Relaxed structures: Fm-3m TiN(100) on R-3m PtCoO2(11-20)

10 cells of TiN(100) on 3 of PtCoO2(11-20), with [01-3] along [2-201]; the film is strained by +1.4% and −4.3% in the plane and +0.8% along its normal. The learned potential PET-MAD placed the film on the substrate, for up to three pairs of terminations. DFT then relaxed up to 6 Å on each side of the interface, with the rest of the substrate held and the rest of the film rigid, and the same atoms of each slab alone.

The interface (27 Co, 60 N, 54 O, 27 Pt and 60 Ti atoms), relaxed in r2SCAN+rVV10:
228
Lattice="-3.2509 5.9398 0 -11.3781 -5.9398 0 0 0 38.4" pbc="T T F"
O -13.079 -1.012 7.23
O -8.202 -1.012 7.23
O -3.326 -1.012 7.23
O -11.303 1.012 7.226
O -6.427 1.012 7.226
O -1.551 1.012 7.226
Co -9.753 0.002 7.273
Co -4.877 0.002 7.273
Co 0 0.001 7.273
Pt -8.126 -2.97 7.398
Pt -6.5 2.97 7.398
Pt -1.624 2.97 7.398
Co -12.191 -0.001 8.534
Co -7.314 -0.001 8.534
Co -2.438 -0.001 8.534
O -10.536 -4.957 8.588
Pt -10.564 -2.97 8.574
O -10.593 -0.983 8.589
O -5.717 -0.984 8.589
O -8.91 0.983 8.588
O -4.034 0.983 8.588
Pt -8.938 2.97 8.574
Pt -4.062 2.97 8.574
O -4.092 4.956 8.589
O -13.004 -0.965 10.001
O -8.128 -0.965 10.001
O -3.252 -0.965 10.001
Co -9.752 0 9.998
Co -4.876 0 9.998
Co 0 0 9.998
O -11.377 0.965 10.001
O -6.5 0.965 10.001
O -1.624 0.965 10.001
Pt -8.126 -2.97 10.059
Pt -6.5 2.97 10.059
Pt -1.624 2.97 10.059
O -10.565 -4.976 11.399
Pt -10.565 -2.97 11.422
Pt -5.689 -2.97 11.422
O -10.565 -0.964 11.398
O -5.688 -0.964 11.398
Co -12.191 0 11.394
Co -7.314 0 11.394
Co -2.438 0 11.394
O -8.94 0.964 11.399
O -4.063 0.964 11.399
Pt -4.063 2.97 11.422
O -4.063 4.976 11.398
Pt -8.127 -2.97 12.798
O -13.004 -0.971 12.798
O -8.127 -0.971 12.798
O -3.251 -0.971 12.798
Co -9.753 0 12.798
Co -4.876 0 12.798
Co 0 0 12.798
O -11.378 0.971 12.798
O -6.502 0.971 12.798
O -1.625 0.971 12.798
Pt -6.502 2.97 12.798
Pt -1.625 2.97 12.798
O -10.566 -4.979 14.223
Pt -10.564 -2.979 14.199
Pt -5.689 -2.97 14.155
O -10.567 -0.98 14.204
O -5.687 -0.967 14.19
Co -12.19 -0.006 14.221
Co -7.314 0 14.19
Co -2.439 0.005 14.221
O -8.942 0.966 14.19
O -4.062 0.979 14.204
Pt -4.065 2.978 14.199
O -4.063 4.978 14.222
Pt -8.121 -2.99 15.554
O -12.988 -0.962 15.644
O -8.117 -0.986 15.576
O -3.263 -0.947 15.629
Co -9.738 -0.013 15.621
Co -4.891 0.012 15.621
O -11.366 0.945 15.629
O -6.512 0.984 15.576
O -1.642 0.96 15.644
Pt -6.507 2.989 15.554
Pt -1.626 2.969 15.56
Co -3.251 5.939 15.663
Pt -8.94 2.969 16.858
Pt -10.526 -2.985 17.01
O -5.72 -0.978 16.957
Co -7.314 -0.001 16.987
O -8.909 0.976 16.957
Pt -4.104 2.984 17.01
O -10.537 -4.982 17.065
O -10.493 -0.983 17.067
Co -12.133 -0.009 17.097
Co -2.496 0.008 17.098
O -4.136 0.982 17.068
O -4.093 4.979 17.067
Pt -7.966 -3.023 18.22
Pt -6.663 3.02 18.22
Pt -1.627 2.971 18.204
O -7.978 -1.061 18.381
O -6.651 1.058 18.381
O -13.014 -0.988 18.456
O -3.478 -0.947 18.47
O -11.151 0.944 18.47
O -1.614 0.991 18.454
Co -11.374 -5.933 18.61
Co -9.571 -0.131 18.599
Co -5.057 0.128 18.599
Ti -7.18 -1.538 20.273
Ti -4.201 -1.465 20.306
Ti -10.43 1.459 20.306
Ti -7.45 1.532 20.272
Ti -13.046 -1.507 20.369
N -5.779 -0.076 20.442
N -8.851 0.07 20.443
Ti -1.583 1.502 20.369
N -8.941 2.967 20.535
N -3.252 5.935 20.536
Ti -10.039 -4.431 20.632
N -11.524 -2.976 20.616
N -8.676 -2.952 20.563
Ti -10.185 -1.507 20.601
Ti -4.445 1.501 20.601
N -5.956 2.946 20.563
N -3.106 2.971 20.616
Ti -4.593 4.423 20.636
N -11.748 -0.018 20.721
N -2.882 0.012 20.721
N -7.234 -1.478 22.529
N -7.397 1.472 22.529
N -10.004 -4.448 22.649
N -13.091 -1.487 22.643
N -10.153 -1.478 22.646
N -4.303 -1.495 22.589
Ti -5.839 -0.052 22.622
Ti -8.791 0.046 22.622
N -10.327 1.489 22.589
N -4.477 1.471 22.646
N -1.539 1.481 22.642
Ti -8.941 2.967 22.62
Ti -11.564 -2.968 22.72
Ti -8.58 -2.96 22.682
Ti -11.707 -0.009 22.703
Ti -2.923 0.003 22.702
Ti -6.051 2.954 22.682
Ti -3.067 2.961 22.72
N -4.627 4.441 22.65
Ti -3.252 5.936 22.673
Ti -7.236 -1.484 24.739
Ti -7.395 1.478 24.739
Ti -9.994 -4.45 24.761
N -11.54 -2.97 24.822
N -8.61 -2.97 24.799
Ti -13.082 -1.491 24.789
Ti -10.153 -1.479 24.757
Ti -4.319 -1.493 24.77
N -11.701 0.002 24.825
N -8.773 0 24.768
N -5.858 -0.006 24.768
N -2.929 -0.009 24.825
Ti -10.312 1.487 24.77
Ti -4.478 1.473 24.757
Ti -1.549 1.485 24.789
N -8.941 2.967 24.782
N -6.021 2.964 24.799
N -3.091 2.963 24.822
Ti -4.636 4.444 24.762
N -3.252 5.937 24.797
N -9.996 -4.459 26.896
Ti -11.541 -2.972 26.928
Ti -8.616 -2.972 26.928
N -13.085 -1.489 26.896
N -10.159 -1.489 26.896
N -7.233 -1.489 26.896
N -4.307 -1.489 26.896
Ti -11.704 -0.002 26.928
Ti -8.778 -0.002 26.928
Ti -5.852 -0.002 26.928
Ti -2.926 -0.002 26.928
N -10.322 1.481 26.896
N -7.396 1.481 26.896
N -4.47 1.481 26.896
N -1.544 1.481 26.896
Ti -8.941 2.968 26.928
Ti -6.015 2.968 26.928
Ti -3.089 2.968 26.928
N -4.633 4.451 26.896
Ti -3.252 5.937 26.928
Ti -9.999 -4.459 29.016
N -11.542 -2.975 29.039
N -8.616 -2.974 29.039
Ti -13.087 -1.489 29.016
Ti -10.161 -1.489 29.016
Ti -7.235 -1.489 29.016
Ti -4.31 -1.489 29.016
N -11.704 -0.005 29.039
N -8.779 -0.005 29.039
N -5.853 -0.005 29.039
N -2.927 -0.005 29.039
Ti -10.324 1.481 29.016
Ti -7.398 1.48 29.016
Ti -4.472 1.48 29.016
Ti -1.546 1.48 29.016
N -8.941 2.965 29.039
N -6.015 2.965 29.039
N -3.09 2.965 29.039
Ti -4.635 4.45 29.016
N -3.252 5.935 29.039
Ti -11.54 -2.975 31.036
Ti -8.615 -2.975 31.036
Ti -11.703 -0.006 31.036
Ti -8.777 -0.006 31.036
Ti -5.851 -0.006 31.036
Ti -2.926 -0.006 31.036
Ti -8.94 2.964 31.036
Ti -6.014 2.964 31.036
Ti -3.088 2.964 31.036
Ti -3.251 5.934 31.036
N -9.997 -4.458 31.24
N -13.085 -1.489 31.24
N -10.16 -1.489 31.24
N -7.234 -1.489 31.24
N -4.308 -1.489 31.24
N -10.322 1.481 31.24
N -7.396 1.481 31.24
N -4.471 1.481 31.24
N -1.545 1.481 31.24
N -4.633 4.451 31.24

The strained slab of Fm-3m TiN(100) alone (60 N and 60 Ti atoms), relaxed in r2SCAN+rVV10:
120
Lattice="-3.2509 5.9398 0 -11.3781 -5.9398 0 0 0 24" pbc="T T F"
N -11.542 -2.974 6.63
N -8.616 -2.974 6.63
N -11.704 -0.004 6.63
N -8.778 -0.004 6.63
N -5.853 -0.004 6.63
N -2.927 -0.004 6.63
N -8.941 2.966 6.63
N -6.015 2.966 6.63
N -3.089 2.966 6.63
N -3.252 5.936 6.63
Ti -9.997 -4.459 6.821
Ti -13.086 -1.489 6.821
Ti -10.16 -1.489 6.821
Ti -7.234 -1.489 6.821
Ti -4.308 -1.489 6.821
Ti -10.322 1.481 6.821
Ti -7.397 1.481 6.821
Ti -4.471 1.481 6.821
Ti -1.545 1.481 6.821
Ti -4.633 4.451 6.821
N -9.997 -4.459 8.802
Ti -11.541 -2.974 8.843
Ti -8.616 -2.974 8.843
N -13.086 -1.489 8.802
N -10.16 -1.489 8.802
N -7.234 -1.489 8.801
N -4.309 -1.489 8.802
Ti -11.704 -0.004 8.843
Ti -8.778 -0.004 8.843
Ti -5.853 -0.004 8.843
Ti -2.926 -0.004 8.843
N -10.322 1.481 8.802
N -7.397 1.481 8.802
N -4.471 1.481 8.802
N -1.545 1.481 8.802
Ti -8.941 2.966 8.843
Ti -6.015 2.966 8.843
Ti -3.089 2.966 8.843
N -4.633 4.451 8.802
Ti -3.252 5.936 8.843
Ti -9.997 -4.458 10.893
Ti -13.086 -1.488 10.893
Ti -10.16 -1.488 10.893
Ti -7.234 -1.489 10.893
Ti -4.308 -1.488 10.893
Ti -10.322 1.481 10.893
Ti -7.397 1.481 10.893
Ti -4.471 1.481 10.893
Ti -1.545 1.481 10.893
Ti -4.633 4.451 10.893
N -11.541 -2.974 10.968
N -8.616 -2.973 10.968
N -11.704 -0.004 10.968
N -8.778 -0.004 10.967
N -5.852 -0.004 10.967
N -2.927 -0.004 10.968
N -8.941 2.966 10.967
N -6.015 2.966 10.967
N -3.089 2.966 10.967
N -3.252 5.936 10.968
N -9.997 -4.459 13.05
Ti -11.542 -2.973 13.082
Ti -8.616 -2.973 13.082
N -13.085 -1.489 13.05
N -10.159 -1.489 13.05
N -7.233 -1.489 13.05
N -4.308 -1.489 13.05
Ti -11.704 -0.003 13.082
Ti -8.778 -0.003 13.082
Ti -5.853 -0.003 13.082
Ti -2.927 -0.003 13.082
N -10.322 1.481 13.05
N -7.396 1.481 13.05
N -4.47 1.481 13.05
N -1.544 1.481 13.05
Ti -8.941 2.967 13.082
Ti -6.015 2.967 13.082
Ti -3.089 2.967 13.082
N -4.633 4.45 13.05
Ti -3.252 5.937 13.082
Ti -9.999 -4.46 15.17
N -11.542 -2.975 15.193
N -8.616 -2.975 15.193
Ti -13.087 -1.49 15.17
Ti -10.162 -1.49 15.17
Ti -7.236 -1.49 15.17
Ti -4.31 -1.49 15.17
N -11.705 -0.005 15.193
N -8.779 -0.005 15.193
N -5.853 -0.005 15.193
N -2.927 -0.005 15.193
Ti -10.324 1.48 15.17
Ti -7.398 1.48 15.17
Ti -4.473 1.48 15.17
Ti -1.547 1.48 15.17
N -8.941 2.965 15.193
N -6.016 2.965 15.193
N -3.09 2.965 15.193
Ti -4.635 4.45 15.17
N -3.252 5.935 15.193
Ti -11.541 -2.976 17.189
Ti -8.615 -2.976 17.189
Ti -11.703 -0.006 17.189
Ti -8.778 -0.006 17.189
Ti -5.852 -0.006 17.189
Ti -2.926 -0.006 17.189
Ti -8.94 2.964 17.189
Ti -6.014 2.964 17.189
Ti -3.088 2.964 17.189
Ti -3.251 5.934 17.189
N -9.997 -4.459 17.393
N -13.086 -1.489 17.393
N -10.16 -1.489 17.393
N -7.234 -1.489 17.393
N -4.308 -1.489 17.393
N -10.322 1.481 17.393
N -7.397 1.481 17.393
N -4.471 1.481 17.393
N -1.545 1.481 17.393
N -4.633 4.451 17.393
